Relaxed structures from a DFT study of Cu substituting for Mo at the (211) twin boundary in C11b MoSi2

They can include metastable forms and reference structures, such as a clean host or a free molecule. Learned potentials proposed many of the starting structures, and made any amorphous part.

A periodic cell (CuMo53Si108), relaxed in r2SCAN with the first 27 atoms held:
162
Lattice="9.3072 3.9741 0 -2.8638 7.9482 0 0 0 25.7905" pbc="T T T"
Si 2.416 1.408 0
Mo 4.375 2.888 0
Si -0.39 4.099 0
Si 6.769 4.099 0
Si 4.564 5.382 0
Mo -0.637 6.862 0
Mo 6.523 6.862 0
Si 1.757 8.073 0
Si 6.712 9.357 0
Si 1.405 5.664 1.226
Si 8.564 5.664 1.226
Si 3.553 9.638 1.226
Mo 1.447 3.079 1.564
Mo 3.594 7.053 1.564
Mo 5.742 11.027 1.564
Si 3.587 4.451 1.991
Si -1.425 8.425 1.991
Si 5.735 8.425 1.991
Si 3.587 4.451 23.8
Si -1.425 8.425 23.8
Si 5.735 8.425 23.8
Mo 1.447 3.079 24.226
Mo 3.594 7.053 24.226
Mo 5.742 11.027 24.226
Si 1.405 5.664 24.564
Si 8.564 5.664 24.564
Si 3.553 9.638 24.564
Si 3.614 1.916 2.433
Si -1.399 5.892 2.442
Si 5.762 5.892 2.439
Mo 5.717 3.317 2.946
Mo 0.704 7.289 2.946
Mo 7.865 7.291 2.951
Si 0.688 4.707 3.419
Si 7.849 4.709 3.424
Si 2.839 8.68 3.413
Si 0.719 2.182 3.845
Si 2.873 6.152 3.832
Si 5.02 10.131 3.842
Mo 2.861 3.575 4.331
Mo 5.01 7.549 4.332
Mo -2.146 7.552 4.345
Si 5.004 4.984 4.826
Si -0.008 8.959 4.814
Si 7.15 8.957 4.83
Si 5.022 2.45 5.236
Si 0.006 6.413 5.244
Si 7.16 6.419 5.253
Mo 2.151 7.806 5.742
Mo -0.003 3.839 5.759
Mo 7.154 3.84 5.753
Si -0.011 1.26 6.217
Si 2.146 5.218 6.196
Si 4.296 9.209 6.203
Si 2.141 2.692 6.683
Si 4.296 6.67 6.678
Si 6.437 10.647 6.687
Mo 4.283 4.075 7.158
Mo -0.713 8.071 7.153
Mo 6.424 8.067 7.154
Si 1.451 9.459 7.546
Si -0.731 5.489 7.647
Si 6.431 5.482 7.65
Si 1.454 6.893 8.012
Si -0.726 2.949 8.074
Si 6.447 2.944 8.075
Mo 1.439 4.347 8.578
Mo 8.584 4.359 8.563
Mo 3.56 8.331 8.566
Si 1.386 1.762 9.049
Si 3.57 5.766 9.061
Si 5.719 9.728 9.06
Si 3.603 3.275 9.485
Si -1.413 7.206 9.48
Si 5.753 7.201 9.492
Cu 0.766 8.488 9.688
Mo -1.415 4.626 9.946
Mo 5.724 4.607 9.949
Si 0.687 5.988 10.461
Si 7.833 6.028 10.456
Si 2.807 9.974 10.5
Si 0.733 3.473 10.931
Si 7.863 3.482 10.903
Si 2.884 7.46 10.914
Mo 0.674 0.875 11.347
Mo 2.86 4.856 11.336
Mo 4.992 8.833 11.335
Si 2.975 2.104 11.547
Si 5.048 6.249 11.694
Si -2.1 6.275 11.681
Si -0.261 2.586 12.909
Mo -0.074 5.084 12.894
Mo 7.102 5.064 12.892
Si 1.873 6.574 12.882
Si 6.838 7.834 12.906
Si 4.059 10.526 12.907
Si 4.689 3.841 12.96
Si -0.343 7.857 12.992
Mo 2.093 9.075 12.962
Si 2.901 2.312 14.113
Si -2.133 6.278 14.124
Si 5.026 6.272 14.115
Mo 0.693 0.919 14.472
Mo 2.834 4.886 14.466
Mo 5.004 8.852 14.467
Si 0.709 3.513 14.898
Si 7.871 3.509 14.9
Si 2.857 7.471 14.896
Si 0.678 6.041 15.346
Si 7.833 6.043 15.348
Si 2.829 10.006 15.338
Mo -1.427 4.641 15.841
Mo 5.73 4.635 15.831
Mo 0.717 8.608 15.84
Si 3.595 3.244 16.323
Si -1.412 7.221 16.327
Si 5.748 7.218 16.321
Si 1.424 1.803 16.749
Si 3.569 5.772 16.746
Si 5.717 9.746 16.749
Mo 1.428 4.378 17.235
Mo 8.586 4.38 17.23
Mo 3.578 8.351 17.231
Si -0.713 2.968 17.726
Si 6.445 2.966 17.725
Si 1.435 6.943 17.725
Si -0.726 5.505 18.152
Si 6.432 5.504 18.151
Si 1.422 9.478 18.152
Mo 4.293 4.11 18.648
Mo 6.439 8.085 18.648
Mo -0.721 8.085 18.651
Si 2.147 2.716 19.113
Si 4.295 6.689 19.112
Si 6.443 10.664 19.113
Si -0.004 1.274 19.58
Si 2.144 5.248 19.58
Si 4.292 9.221 19.58
Mo 0 3.852 20.043
Mo 7.16 3.852 20.042
Mo 2.148 7.826 20.042
Si 5.018 2.457 20.54
Si 0.006 6.431 20.541
Si 7.165 6.431 20.54
Si 5.004 4.995 20.964
Si -0.007 8.969 20.965
Si 7.152 8.969 20.964
Mo 2.863 3.584 21.462
Mo -2.149 7.558 21.462
Mo 5.011 7.558 21.462
Si 0.722 2.189 21.946
Si 2.87 6.162 21.947
Si 5.018 10.136 21.946
Si 0.691 4.716 22.369
Si 7.85 4.716 22.369
Si 2.839 8.69 22.369
Mo 5.718 3.323 22.848
Mo 0.707 7.298 22.848
Mo 7.866 7.298 22.848
Si 3.613 1.921 23.346
Si -1.399 5.895 23.346
Si 5.76 5.896 23.346

A periodic cell (CuMo53Si108), relaxed in r2SCAN with the first 27 atoms held:
162
Lattice="9.3072 3.9741 0 -2.8638 7.9482 0 0 0 25.7905" pbc="T T T"
Si 2.416 1.408 0
Mo 4.375 2.888 0
Si -0.39 4.099 0
Si 6.769 4.099 0
Si 4.564 5.382 0
Mo -0.637 6.862 0
Mo 6.523 6.862 0
Si 1.757 8.073 0
Si 6.712 9.357 0
Si 1.405 5.664 1.226
Si 8.564 5.664 1.226
Si 3.553 9.638 1.226
Mo 1.447 3.079 1.564
Mo 3.594 7.053 1.564
Mo 5.742 11.027 1.564
Si 3.587 4.451 1.991
Si -1.425 8.425 1.991
Si 5.735 8.425 1.991
Si 3.587 4.451 23.8
Si -1.425 8.425 23.8
Si 5.735 8.425 23.8
Mo 1.447 3.079 24.226
Mo 3.594 7.053 24.226
Mo 5.742 11.027 24.226
Si 1.405 5.664 24.564
Si 8.564 5.664 24.564
Si 3.553 9.638 24.564
Si 3.612 1.919 2.443
Si -1.399 5.893 2.443
Si 5.76 5.892 2.442
Mo 5.716 3.32 2.941
Mo 0.704 7.294 2.942
Mo 7.864 7.294 2.942
Si 0.688 4.713 3.422
Si 7.849 4.713 3.421
Si 2.836 8.686 3.421
Si 0.719 2.184 3.845
Si 2.867 6.157 3.843
Si 5.016 10.132 3.843
Mo 2.86 3.578 4.327
Mo -2.152 7.553 4.327
Mo 5.007 7.552 4.325
Si 5 4.987 4.826
Si -0.012 8.964 4.826
Si 7.149 8.963 4.824
Si 5.013 2.449 5.247
Si 7.161 6.423 5.248
Si 0.002 6.424 5.251
Mo -0.005 3.843 5.746
Mo 7.154 3.842 5.745
Mo 2.142 7.818 5.745
Si -0.01 1.264 6.215
Si 2.137 5.238 6.211
Si 4.288 9.211 6.205
Si 2.14 2.708 6.678
Si 4.291 6.676 6.67
Si 6.438 10.655 6.676
Mo 4.286 4.101 7.141
Mo -0.727 8.078 7.142
Mo 6.432 8.072 7.135
Si -0.734 5.494 7.637
Si 6.427 5.49 7.639
Si 1.415 9.473 7.631
Si -0.724 2.953 8.062
Si 6.441 2.959 8.059
Si 1.425 6.928 8.065
Mo 3.572 8.334 8.548
Mo 1.418 4.368 8.556
Mo 8.572 4.364 8.559
Si 1.409 1.79 9.043
Si 3.563 5.75 9.039
Si 5.709 9.737 9.033
Si 3.58 3.224 9.501
Si -1.43 7.204 9.469
Si 5.743 7.196 9.461
Mo -1.44 4.623 9.937
Mo 0.703 8.6 9.924
Mo 5.715 4.613 9.96
Si 0.667 6.028 10.429
Si 7.83 6.015 10.447
Si 2.831 9.975 10.377
Si 0.696 3.496 10.896
Si 7.835 3.47 10.946
Si 2.857 7.456 10.87
Mo 0.673 0.886 11.317
Mo 2.829 4.874 11.338
Mo 5.007 8.826 11.294
Si 2.803 2.283 11.722
Si -2.18 6.233 11.657
Si 5.042 6.289 11.677
Cu 1.883 8.947 12.621
Si -0.287 2.563 12.9
Si 4.725 3.989 12.887
Mo 7.092 5.042 12.895
Mo -0.066 5.062 12.89
Si 1.855 6.566 12.902
Si -0.486 7.696 12.853
Si 6.825 7.815 12.892
Si 3.834 10.403 12.921
Si 2.875 2.263 14.061
Si -2.147 6.238 14.129
Si 5.056 6.292 14.123
Mo 2.855 4.866 14.443
Mo 0.71 0.884 14.457
Mo 5.038 8.83 14.506
Si 0.732 3.493 14.884
Si 7.872 3.48 14.853
Si 2.863 7.5 14.88
Si 7.854 6.018 15.341
Si 0.695 6.036 15.361
Si 2.854 9.97 15.42
Mo 5.739 4.615 15.834
Mo -1.413 4.626 15.851
Mo 0.732 8.605 15.887
Si 3.602 3.227 16.291
Si -1.403 7.208 16.316
Si 5.764 7.2 16.332
Si 1.432 1.796 16.742
Si 3.58 5.761 16.738
Si 5.734 9.741 16.763
Mo 1.439 4.373 17.231
Mo 8.596 4.369 17.228
Mo 3.598 8.336 17.249
Si -0.702 2.957 17.725
Si 6.461 2.961 17.728
Si 1.45 6.93 17.725
Si -0.713 5.497 18.151
Si 6.446 5.493 18.151
Si 1.438 9.478 18.162
Mo -0.709 8.082 18.647
Mo 4.304 4.106 18.651
Mo 6.453 8.075 18.656
Si 2.158 2.712 19.11
Si 4.307 6.679 19.119
Si 6.456 10.658 19.114
Si 0.007 1.267 19.574
Si 2.153 5.241 19.577
Si 4.303 9.213 19.583
Mo 0.01 3.846 20.043
Mo 7.169 3.845 20.045
Mo 2.156 7.82 20.047
Si 5.026 2.453 20.543
Si 0.015 6.427 20.538
Si 7.174 6.425 20.541
Si 5.011 4.99 20.965
Si 0 8.966 20.963
Si 7.16 8.965 20.966
Mo 2.87 3.58 21.464
Mo -2.141 7.555 21.463
Mo 5.018 7.554 21.465
Si 0.728 2.186 21.945
Si 2.875 6.159 21.946
Si 5.024 10.133 21.946
Si 0.696 4.714 22.367
Si 7.856 4.714 22.368
Si 2.843 8.688 22.368
Mo 0.71 7.296 22.849
Mo 7.87 7.296 22.849
Mo 5.723 3.322 22.85
Si 3.616 1.92 23.347
Si -1.395 5.894 23.347
Si 5.764 5.894 23.348

A periodic cell (CuMo53Si108), relaxed in r2SCAN with the first 27 atoms held:
162
Lattice="9.3072 3.9741 0 -2.8638 7.9482 0 0 0 25.7905" pbc="T T T"
Si 2.416 1.408 0
Mo 4.375 2.888 0
Si -0.39 4.099 0
Si 6.769 4.099 0
Si 4.564 5.382 0
Mo -0.637 6.862 0
Mo 6.523 6.862 0
Si 1.757 8.073 0
Si 6.712 9.357 0
Si 1.405 5.664 1.226
Si 8.564 5.664 1.226
Si 3.553 9.638 1.226
Mo 1.447 3.079 1.564
Mo 3.594 7.053 1.564
Mo 5.742 11.027 1.564
Si 3.587 4.451 1.991
Si -1.425 8.425 1.991
Si 5.735 8.425 1.991
Si 3.587 4.451 23.8
Si -1.425 8.425 23.8
Si 5.735 8.425 23.8
Mo 1.447 3.079 24.226
Mo 3.594 7.053 24.226
Mo 5.742 11.027 24.226
Si 1.405 5.664 24.564
Si 8.564 5.664 24.564
Si 3.553 9.638 24.564
Si 3.619 1.919 2.445
Si -1.394 5.894 2.445
Si 5.766 5.894 2.445
Mo 0.713 7.294 2.947
Mo 7.873 7.294 2.95
Mo 5.725 3.321 2.951
Si 0.698 4.712 3.426
Si 7.858 4.713 3.427
Si 2.847 8.686 3.425
Si 0.731 2.184 3.846
Si 2.879 6.159 3.847
Si 5.027 10.134 3.848
Mo 2.872 3.577 4.335
Mo -2.138 7.553 4.334
Mo 5.021 7.554 4.334
Si 5.018 4.99 4.832
Si 0.006 8.959 4.831
Si 7.163 8.964 4.831
Si 5.034 2.452 5.256
Si 0.022 6.424 5.251
Si 7.178 6.428 5.258
Mo 0.018 3.848 5.761
Mo 7.181 3.849 5.769
Mo 2.165 7.817 5.757
Si 0.018 1.268 6.215
Si 2.163 5.237 6.216
Si 4.31 9.213 6.22
Si 2.168 2.707 6.681
Si 4.311 6.681 6.685
Si 6.464 10.652 6.688
Mo 4.304 4.102 7.146
Mo 6.456 8.077 7.149
Mo -0.7 8.071 7.153
Si -0.707 5.492 7.649
Si 1.446 9.469 7.642
Si 6.451 5.5 7.65
Si -0.704 2.945 8.081
Si 6.466 2.957 8.079
Si 1.459 6.923 8.076
Mo 1.445 4.339 8.599
Mo 8.615 4.369 8.581
Mo 3.595 8.338 8.572
Si 1.465 1.762 9.01
Si 3.6 5.757 9.056
Si 5.743 9.745 9.058
Si 3.64 3.227 9.475
Si -1.38 7.197 9.496
Si 5.772 7.209 9.48
Mo 5.763 4.634 9.938
Mo 0.749 8.607 9.941
Mo -1.4 4.633 9.95
Si 0.7 6.046 10.485
Si 7.846 6.019 10.49
Si 2.872 10.008 10.457
Si 7.921 3.526 10.919
Si 0.737 3.551 10.899
Si 2.896 7.47 10.909
Cu 1.045 0.78 11.346
Mo 2.889 4.843 11.333
Mo 5.029 8.841 11.334
Si 3.034 2.304 11.716
Si -2.097 6.219 11.701
Si 5.053 6.266 11.673
Si -0.258 2.477 12.732
Mo -0.059 5.06 12.907
Mo 7.01 5.084 12.921
Si 1.936 6.509 12.874
Mo 2.108 9.012 12.914
Si 4.032 10.538 12.879
Si 4.7 3.842 12.972
Si 6.844 7.815 13
Si -0.154 7.761 13.307
Si 2.808 2.317 14.074
Si -2.178 6.266 14.081
Si 4.998 6.264 14.122
Mo 0.674 0.9 14.424
Mo 2.824 4.873 14.48
Mo 4.961 8.854 14.467
Si 0.663 3.488 14.85
Si 7.841 3.513 14.884
Si 2.855 7.459 14.901
Si 0.665 6.024 15.337
Si 7.804 6.041 15.305
Si 2.803 10.004 15.332
Mo -1.454 4.635 15.819
Mo 5.704 4.625 15.838
Mo 0.683 8.592 15.793
Si 3.572 3.228 16.309
Si -1.445 7.197 16.32
Si 5.724 7.213 16.318
Si 1.394 1.791 16.724
Si 5.692 9.742 16.739
Si 3.551 5.761 16.751
Mo 1.407 4.364 17.222
Mo 8.57 4.373 17.212
Mo 3.55 8.346 17.229
Si -0.735 2.963 17.704
Si 6.426 2.962 17.716
Si 1.413 6.935 17.712
Si -0.742 5.495 18.144
Si 6.417 5.498 18.146
Si 1.408 9.47 18.155
Mo 4.274 4.102 18.64
Mo -0.734 8.081 18.631
Mo 6.422 8.08 18.639
Si 2.129 2.71 19.101
Si 4.279 6.684 19.11
Si 6.427 10.659 19.105
Si -0.018 1.27 19.568
Si 2.128 5.241 19.57
Si 4.279 9.217 19.575
Mo -0.014 3.847 20.034
Mo 7.148 3.848 20.034
Mo 2.134 7.82 20.036
Si 5.007 2.453 20.536
Si -0.005 6.427 20.534
Si 7.155 6.427 20.534
Si 4.994 4.99 20.959
Si -0.019 8.965 20.958
Si 7.142 8.965 20.959
Mo 2.854 3.58 21.456
Mo -2.157 7.556 21.454
Mo 5.003 7.555 21.457
Si 0.715 2.186 21.942
Si 2.863 6.159 21.944
Si 5.012 10.134 21.944
Si 0.685 4.713 22.364
Si 7.845 4.714 22.365
Si 2.832 8.687 22.366
Mo 5.713 3.32 22.843
Mo 0.701 7.294 22.843
Mo 7.86 7.294 22.843
Si 3.608 1.92 23.342
Si -1.403 5.894 23.342
Si 5.757 5.894 23.342

A slab (CuMo53Si108), relaxed in r2SCAN with the first 27 atoms held:
162
Lattice="9.3072 3.9741 0 -2.8638 7.9482 0 0 0 37.88" pbc="T T F"
Si 3.594 4.459 16.245
Si -1.418 8.433 16.245
Si 5.742 8.433 16.245
Mo 1.453 3.088 16.674
Mo 3.601 7.062 16.674
Mo 5.749 11.036 16.674
Si 1.408 5.668 17.004
Si 8.568 5.668 17.004
Si 3.556 9.642 17.004
Si 2.414 1.414 18.241
Mo 4.373 2.893 18.238
Si -0.395 4.103 18.222
Si 6.764 4.103 18.222
Si 4.562 5.388 18.241
Mo -0.639 6.867 18.238
Mo 6.521 6.867 18.238
Si 1.752 8.077 18.222
Si 6.71 9.362 18.241
Si 1.387 5.667 19.472
Si 8.547 5.667 19.472
Si 3.535 9.641 19.472
Mo 1.431 3.083 19.799
Mo 3.579 7.056 19.799
Mo 5.727 11.031 19.799
Si 3.576 4.454 20.228
Si -1.435 8.428 20.228
Si 5.724 8.428 20.228
Si 4.765 6.327 6.446
Si 2.685 2.296 6.548
Si 6.944 10.319 6.509
Mo 2.812 4.801 6.968
Mo 4.979 8.832 6.966
Cu 0.715 0.843 7.21
Si 0.642 3.509 7.344
Si 7.801 3.508 7.37
Si 2.817 7.471 7.372
Si 0.752 5.992 7.813
Si 7.883 6.005 7.823
Si 2.877 9.953 7.81
Mo -1.435 4.665 8.28
Mo 5.755 4.65 8.286
Mo 0.71 8.605 8.319
Si 3.61 3.23 8.681
Si 5.724 7.208 8.658
Si -1.38 7.172 8.756
Si 3.568 5.762 9.184
Si 5.717 9.75 9.202
Si 1.455 1.806 9.282
Mo 1.415 4.35 9.701
Mo 8.603 4.373 9.707
Mo 3.571 8.336 9.708
Si 6.441 2.967 10.143
Si -0.725 2.965 10.154
Si 1.44 6.929 10.16
Si -0.719 5.494 10.594
Si 6.438 5.509 10.573
Si 1.432 9.48 10.592
Mo 4.297 4.109 11.078
Mo -0.703 8.081 11.101
Mo 6.447 8.085 11.081
Si 2.165 2.717 11.576
Si 4.305 6.684 11.553
Si 6.456 10.658 11.563
Si 0.008 1.281 12.027
Si 2.152 5.251 12.022
Si 4.298 9.224 12.021
Mo 0.005 3.852 12.499
Mo 7.168 3.854 12.484
Mo 2.157 7.824 12.499
Si 5.032 2.458 12.981
Si 0.018 6.429 12.99
Si 7.173 6.432 12.979
Si 5.013 4.996 13.397
Si 0.005 8.968 13.411
Si 7.158 8.969 13.401
Mo 2.875 3.588 13.908
Mo -2.139 7.561 13.909
Mo 5.023 7.561 13.904
Si 0.731 2.192 14.393
Si 2.88 6.167 14.39
Si 5.027 10.142 14.389
Si 0.698 4.721 14.811
Si 7.857 4.722 14.806
Si 2.846 8.696 14.808
Mo 5.725 3.33 15.296
Mo 0.714 7.304 15.3
Mo 7.873 7.303 15.298
Si 3.621 1.928 15.794
Si -1.393 5.902 15.791
Si 5.766 5.902 15.789
Si 3.602 1.924 20.687
Si -1.41 5.898 20.687
Si 5.75 5.898 20.687
Mo 5.707 3.325 21.181
Mo 0.696 7.3 21.182
Mo 7.855 7.3 21.182
Si 0.68 4.717 21.666
Si 7.839 4.717 21.666
Si 2.828 8.691 21.666
Si 0.713 2.187 22.085
Si 2.861 6.161 22.085
Si 5.009 10.135 22.085
Mo 2.853 3.582 22.562
Mo -2.159 7.557 22.562
Mo 5.001 7.556 22.562
Si 4.992 4.996 23.072
Si -0.02 8.97 23.072
Si 7.14 8.97 23.072
Si 5.01 2.454 23.489
Si -0.002 6.428 23.489
Si 7.157 6.428 23.489
Mo -0.009 3.849 23.986
Mo 7.151 3.849 23.986
Mo 2.139 7.823 23.986
Si -0.012 1.271 24.459
Si 2.136 5.245 24.459
Si 4.284 9.219 24.459
Si 2.135 2.708 24.927
Si 4.283 6.682 24.927
Si 6.431 10.656 24.927
Mo 4.281 4.106 25.375
Mo -0.731 8.08 25.375
Mo 6.428 8.08 25.375
Si -0.726 5.506 25.856
Si 6.434 5.505 25.856
Si 1.422 9.48 25.856
Si -0.725 2.961 26.327
Si 6.434 2.961 26.327
Si 1.423 6.935 26.327
Mo 1.423 4.362 26.794
Mo 8.583 4.362 26.794
Mo 3.571 8.336 26.794
Si 1.411 1.786 27.301
Si 3.558 5.76 27.301
Si 5.706 9.734 27.301
Si 3.563 3.219 27.734
Si -1.449 7.193 27.734
Si 5.711 7.194 27.734
Mo -1.453 4.619 28.161
Mo 5.706 4.619 28.161
Mo 0.694 8.593 28.161
Si 0.687 6.026 28.678
Si 7.847 6.026 28.678
Si 2.835 10 28.678
Si 0.721 3.474 29.203
Si 7.88 3.474 29.203
Si 2.869 7.448 29.203
Mo 0.697 0.915 29.584
Mo 2.845 4.89 29.584
Mo 4.993 8.864 29.584
Si 2.868 2.256 30.056
Si -2.144 6.23 30.056
Si 5.016 6.23 30.056
Si 4.951 3.746 30.501
Si -0.06 7.72 30.501
Si 7.099 7.72 30.501
Mo -0.049 5.08 30.896
Mo 7.111 5.08 30.896
Mo 2.099 9.054 30.896
Si -0.202 2.612 31.382
Si 1.945 6.586 31.382
Si 4.093 10.56 31.382
